Relaxed structures from a DFT study of the aqueous oxidation of the Si-H bond of SiH3-H by peracetic acid; 3 further explicit waters, one-step oxidation

They can include metastable forms and fragments. Learned potentials proposed many of the starting structures.

The reactants' complex (2 C, 14 H, 6 O and 1 Si atoms, singlet), relaxed in B3LYP-D4 in a continuum of water:
23
pbc="F F F"
Si 2.292 -0.434 0.912
H 1.993 -0.587 2.358
O -2.067 0.812 -0.789
O -1.891 1.26 0.557
C -1.447 0.294 1.389
C -1.353 0.807 2.793
O -1.17 -0.832 1.028
O 0.05 1.778 -1.972
O -0.748 -2.061 -1.464
O 1.113 -0.567 -2.799
H 3.747 -0.199 0.74
H 1.543 0.726 0.373
H 1.906 -1.669 0.191
H -1.246 1.207 -1.245
H -0.33 0.632 3.157
H -2.042 0.219 3.419
H -1.604 1.872 2.862
H 0.648 2.14 -1.3
H 0.506 0.96 -2.307
H 0.461 -1.167 -2.354
H -0.4 -2.912 -1.159
H -0.951 -1.564 -0.641
H 0.99 -0.715 -3.749

The products' complex (2 C, 14 H, 6 O and 1 Si atoms, singlet), relaxed in B3LYP-D4 in a continuum of water:
23
pbc="F F F"
Si 0.433 0.268 3.108
H 0.183 -0.448 0.912
O 0.523 0.325 1.451
O -0.371 -1.711 0.018
C -1.219 -1.746 -0.879
C -1.685 -3.028 -1.503
O -1.792 -0.672 -1.375
O -1.066 1.627 -0.457
O 2.602 1.417 -0.039
O 1.025 2.417 -2.047
H 1.003 1.543 3.595
H -0.978 0.137 3.552
H 1.214 -0.876 3.641
H -1.461 0.212 -0.968
H -1.184 -3.888 -1.043
H -1.477 -3.003 -2.584
H -2.776 -3.117 -1.381
H 1.683 2.097 -1.38
H -0.384 1.981 -1.082
H 3.195 0.696 -0.301
H 1.913 0.991 0.521
H 1.167 3.374 -2.105
H -0.551 1.404 0.346
